Relaxed surfaces of HoTe3 (Cmcm)

Miller indices refer to the conventional cell with roughly a = 4.3 Å, b = 25.5 Å, c = 4.3 Å. A slab's termination, or an adsorbate's site, needn't be the most stable one. Unless it was free, the lattice is the bulk crystal's, which may come from another functional.

A (010) slab (2 Ho and 6 Te atoms), relaxed in r2SCAN+D3(BJ):
8
Lattice="4.2501 0 0 0 4.3457 0 0 0 24.3788" pbc="T T F"
Te 0 1.086 7.643
Te 2.125 3.259 7.65
Ho 0 3.259 10.152
Te 2.125 1.086 11.064
Te 0 3.259 13.315
Ho 2.125 1.086 14.227
Te 0 1.086 16.728
Te 2.125 3.259 16.735
